Relaxed surfaces of V5O9 (P-1)

Miller indices refer to the conventional cell with roughly a = 5.0 Å, b = 6.3 Å, c = 5.0 Å, alpha = 83.5°, beta = 82.0°, gamma = 76.5°. A slab's termination, or an adsorbate's site, needn't be the most stable one. Unless it was free, the lattice is the bulk crystal's, which may come from another functional.

A (1-11) slab (45 O and 25 V atoms, net moment 35 μB), relaxed in r2SCAN with the first 22 atoms held:
70
Lattice="6.7082 0 0 -2.6017 7.9905 0 0 0 28.2571" pbc="T T F"
V -0.113 0.919 11.664
O 1.72 4.978 12.013
O 3.807 7.017 12.179
O 1.741 0.895 12.511
O 4.072 3.1 12.924
O -0.596 4.969 13.256
O 1.491 7.008 13.422
O 6.151 1.137 13.688
V -0.782 3.076 13.771
V 1.052 5.253 13.875
O 1.215 3.196 14.129
V 3.268 7.191 14.129
V 1.378 1.139 14.382
V 3.212 3.317 14.486
O 2.987 5.256 14.569
O -1.663 7.375 14.835
O 3.026 1.424 15.001
O 5.067 3.292 15.333
O 0.689 5.497 15.746
O 2.73 7.366 16.078
O 0.71 1.415 16.244
V 2.544 5.473 16.593
O 3.744 7.888 7.35
O 1.526 6.275 7.38
O 1.613 2.071 7.574
O 3.712 4.477 7.905
V 3.264 6.287 8.027
V 1.026 0.573 8.231
O -1.26 6.441 8.417
V 3.148 2.537 8.569
V 0.602 6.528 8.814
O 2.942 0.457 8.876
V -1.379 4.439 8.906
O 4.994 2.619 9.07
O 0.359 4.623 9.29
O 2.497 6.52 9.643
O 0.719 0.705 10.056
O 2.703 2.585 10.37
O 4.82 4.627 10.65
V 2.563 0.691 10.922
O 0.229 6.731 10.852
V 4.464 2.785 11.088
O 4.551 0.786 11.272
V -0.036 4.795 11.315
V 2.157 6.744 11.548
O -0.33 2.853 11.74
O 2.76 3.54 16.517
V -2.329 7.639 16.709
V 2.466 1.597 16.943
O 4.587 5.606 16.985
V 4.675 3.607 17.169
V -0.132 5.702 17.335
O -0.401 7.652 17.405
O 4.318 1.765 17.607
O -0.273 3.807 17.887
O 1.711 5.687 18.201
O 4.04 7.863 18.614
O 2.071 1.77 18.967
O 4.144 3.774 19.187
V 3.809 1.953 19.351
O -0.512 5.936 19.381
V -0.773 7.855 19.443
V -0.718 3.855 19.688
O 1.088 7.942 19.84
V 1.404 5.819 20.026
V 5.874 0.106 20.23
O 5.426 1.915 20.352
O 0.817 4.321 20.683
O 0.904 0.117 20.877
O 2.793 6.494 20.908

A (001) slab (27 O and 15 V atoms, net moment 21 μB), relaxed in r2SCAN with the first 14 atoms held:
42
Lattice="4.9768 0 0 1.6159 6.103 0 0 0 28.8379" pbc="T T F"
O 2.611 2.858 12.26
O 5.136 1.687 12.879
V 5.88 3.487 13.179
O 2.665 0.282 13.558
V 3.547 1.922 13.653
O 1.734 4.977 14.132
V 0.989 0.657 14.419
O 4.285 3.708 14.419
O 1.859 2.44 14.706
V 5.023 5.495 15.185
O 4.289 1.032 15.279
V 2.69 3.93 15.659
O 3.434 5.73 15.959
O 5.959 4.559 16.578
O 2.272 2.647 7.217
O 4.807 1.392 7.853
V 0.899 2.955 8.105
O 3.875 6.049 8.521
V 3.172 1.609 8.692
O 1.239 4.572 9.061
V 0.575 0.282 9.351
O 3.761 3.326 9.533
O 1.449 2.092 9.695
V 4.616 5.095 10.14
O 3.903 0.612 10.253
V 2.271 3.609 10.689
O 2.976 5.388 10.88
O 5.491 4.217 11.586
O 3.079 3.2 17.252
O 0.617 2.028 17.958
V 1.322 3.808 18.149
O 3.051 0.701 18.584
V 3.954 2.322 18.698
O 2.144 5.325 19.143
O 4.809 4.09 19.305
V 1.402 1.031 19.487
O 2.354 2.845 19.776
V 5.397 5.808 20.146
O 4.695 1.368 20.317
V 2.694 4.461 20.733
O 3.763 6.025 20.985
O 1.321 4.77 21.621

A (120) slab (45 O and 25 V atoms, net moment 35 μB), relaxed in r2SCAN with the first 22 atoms held:
70
Lattice="5.0152 0 0 0.4221 10.324 0 0 0 28.7184" pbc="T T F"
V 1.965 4.337 11.982
O 4.521 0.458 12.172
V 2.594 7.371 12.226
O 0.336 3.278 12.441
O 1.053 6.044 12.674
O 1.506 8.835 13.123
O 1.537 1.303 13.571
O 2.254 4.068 13.804
V 5.433 10.299 14.019
O 3.084 6.889 14.073
V 0.624 3.009 14.264
O 3.87 9.587 14.547
O 4.225 1.758 14.619
V 1.54 5.673 14.583
V 2.456 8.336 14.903
V 2.662 1.046 15.148
O 5.012 4.457 15.094
O 0.826 7.277 15.362
O 1.543 10.043 15.596
O 1.574 2.51 16.044
O 2.027 5.302 16.492
O 2.744 8.067 16.726
O 0.338 0.989 7.448
O 1.069 6.407 7.583
O 0.978 3.62 7.851
V 4.598 2.277 8.24
O 2.416 9.08 8.197
O 3.671 4.048 8.468
V 5.171 5.259 8.532
O 2.832 1.62 8.613
V 1.452 0.195 8.844
V 1.014 7.834 8.787
V 2.123 3.227 9.199
O 4.415 6.796 9.373
O 5.286 9.512 9.44
O 0.488 2.074 9.79
O 0.983 4.915 10.188
O 1.479 7.629 10.668
O 1.743 0.097 10.773
O 2.549 2.919 11.04
V 4.89 6.358 11.145
V 0.577 9.365 11.282
O 3.392 5.568 11.644
V 1.058 1.622 11.662
O 4.156 8.104 11.718
V 0.49 3.958 16.914
O 3.093 0.538 17.002
V 1.145 6.962 17.134
O 3.947 3.229 17.442
O 4.718 5.761 17.537
V 2.034 9.706 17.531
V 2.512 2.026 17.897
V 3.219 4.986 18.059
O 0.625 8.397 18.176
O 0.833 0.973 18.31
O 1.606 3.735 18.515
O 2.184 6.43 19.113
O 2.641 9.425 19.477
O 2.761 1.767 19.777
O 3.717 4.48 19.808
V 1.162 8 19.953
V 1.008 0.807 20.137
V 2.05 3.46 20.385
O 4.651 7.098 20.591
V 3.035 5.964 20.75
V 3.77 8.772 20.715
O 5.409 9.702 20.766
O 0.652 2.269 20.933
O 2.412 7.735 21.431
O 2.099 4.815 21.675

A (20-1) slab (45 O and 25 V atoms, net moment 35 μB), relaxed in r2SCAN with the first 14 atoms held:
70
Lattice="6.3133 0 0 -2.1618 11.4255 0 0 0 23.3381" pbc="T T F"
O 6.247 0.091 11.49
V 0.604 1.972 11.517
O 3.812 5.027 11.495
O 0.229 6.453 11.474
O 1.609 10.036 11.506
V 1.882 5.416 11.573
O 2.52 1.179 11.669
V 4.596 6.891 11.669
V 4.435 0.386 11.821
O 5.106 2.267 11.848
O 1.269 3.747 11.832
V 0.996 8.367 11.765
O -0.934 8.756 11.843
O 2.649 7.33 11.864
O 4.87 3.166 6.597
O -1.45 9.628 6.802
O 1.67 4.209 7.01
O 2.776 7.546 7.098
V 3.271 3.201 7.392
V -0.302 4.389 7.417
V 3.243 9.294 7.411
V -0.282 11 7.401
O 1.513 10.068 7.526
O 2.603 1.389 7.559
O 0.3 6.247 7.57
V 2.233 5.98 7.678
O -0.029 0.358 7.779
O 3.933 5.108 7.808
O 3.389 9.598 9.231
O 3.412 3.11 9.258
O -0.44 4.474 9.316
O -0.276 10.868 9.297
V 6.233 0.012 9.414
V 0.135 6.481 9.43
V 2.683 1.37 9.53
O 2.047 5.714 9.522
V 1.464 9.876 9.479
V 4.147 4.806 9.723
O 0.85 8.241 9.712
O 4.326 0.389 9.764
O 0.828 1.821 9.76
O 4.665 6.784 9.787
O 4.211 0.536 13.579
O 0.713 1.968 13.574
O 2.027 5.542 13.626
O 4.526 6.999 13.551
V -1.27 8.976 13.615
V 2.356 0.988 13.808
O 0.831 8.069 13.816
V 5.12 2.345 13.924
V 1.414 3.907 13.859
V 2.742 7.302 13.908
O 3.154 2.915 14.041
O 3.317 9.309 14.022
O -0.512 4.185 14.107
O -0.535 10.672 14.08
O -1.055 8.675 15.53
O 5.068 2 15.559
V 0.645 7.803 15.66
O 2.437 0.968 15.779
O 1.365 3.715 15.812
O 2.578 7.536 15.769
V 3.159 2.783 15.937
V -0.365 4.489 15.927
V 3.179 9.394 15.921
V -0.394 10.582 15.946
O 0.102 6.237 16.24
O 1.207 9.574 16.328
O 4.328 4.155 16.536
O -1.992 10.617 16.741

A (100) slab (27 O and 15 V atoms, net moment 21 μB), relaxed in r2SCAN with the first 14 atoms held:
42
Lattice="5.0152 0 0 -0.5589 6.2885 0 0 0 28.3416" pbc="T T F"
O 2.821 0.246 12.076
O 3.894 2.894 12.307
V 4.383 1 12.542
O -0.065 5.729 12.887
V 0.422 3.818 13.248
O 0.91 1.907 13.61
V 2.035 0.347 13.955
O 1.966 4.742 14.189
O 3.597 1.102 14.421
O -0.292 3.688 15.027
V -0.003 1.895 15.451
O 0.947 0.056 15.646
V 1.338 4.506 15.841
O 1.626 2.713 16.266
O 2.551 1.638 7.028
O 4.211 4.035 7.163
O 0.065 0.737 7.826
V 4.122 2.381 7.823
V -0.197 5.218 8.409
V 1.747 1.498 8.506
O 0.673 2.973 8.911
O 1.38 6.013 9.174
O 3.259 2.292 9.424
O 4.242 4.819 10.079
V 4.633 3.037 10.657
O 0.358 1.189 10.98
V 0.832 5.777 11.034
O 1.138 3.951 11.479
O 2.758 5.254 16.939
O 4.352 1.623 17.102
V 4.299 6.042 17.378
O 0.425 4.503 17.68
V 0.862 2.566 17.976
O 1.403 0.681 18.518
V 1.983 5.349 18.808
O 2.193 3.46 19.187
O 3.525 6.126 19.337
O -0.161 2.516 19.622
V 0.541 0.673 20.262
V 1.069 3.381 20.626
O 0.872 5.223 20.594
O 1.279 1.914 21.559

A (111) slab (36 O and 20 V atoms, net moment 28 μB), relaxed in r2SCAN with the first 22 atoms held:
56
Lattice="6.9672 0 0 2.4499 6.2448 0 0 0 29.0079" pbc="T T F"
O 3.471 4.204 12.088
O 5.753 2.447 12.258
V 2.096 2.751 12.485
O 1.132 0.984 12.766
V 4.616 0.984 12.766
V 2.618 5.462 13.047
O 5.929 5.766 13.273
O 8.211 4.009 13.443
O 3.313 2.073 13.878
O 5.758 0.234 14.233
V 2.341 0.685 14.43
V 6.94 4.897 14.578
O 3.523 5.349 14.775
O 5.968 3.509 15.13
O 1.07 1.573 15.565
O 5.802 6.061 15.735
V 6.662 0.121 15.961
V 4.665 4.598 16.242
O 8.149 4.598 16.242
V 7.185 2.831 16.523
O 3.528 3.135 16.75
O 5.81 1.378 16.92
O 3.85 5.166 7.272
V 2.416 4.338 7.957
O 1.428 2.731 8.144
O 3.348 0.701 8.464
O 8.075 5.216 8.56
V 4.61 5.537 8.874
O 3.473 3.61 9.328
V 7.244 3.65 9.382
V 2.601 1.846 9.462
O 5.944 2.136 9.726
O 1.234 0.479 9.904
O 5.75 4.649 9.996
O 1.143 2.884 10.81
V 6.849 1.311 10.991
V 4.731 3.284 10.966
O 3.471 1.762 11.236
O 8.379 6.152 11.671
O 3.351 5.676 17.337
O 5.81 3.821 17.772
V 4.55 2.298 18.042
V 2.431 4.271 18.017
O 1.171 2.698 18.198
O 3.531 0.933 19.012
O 8.047 5.103 19.104
O 3.337 3.446 19.282
V 6.68 3.737 19.546
V 2.037 1.932 19.626
O 5.807 1.972 19.68
V 4.67 0.045 20.134
O 1.206 0.366 20.448
O 5.933 4.882 20.544
O 7.853 2.851 20.864
V 6.865 1.244 21.051
O 5.431 0.417 21.736
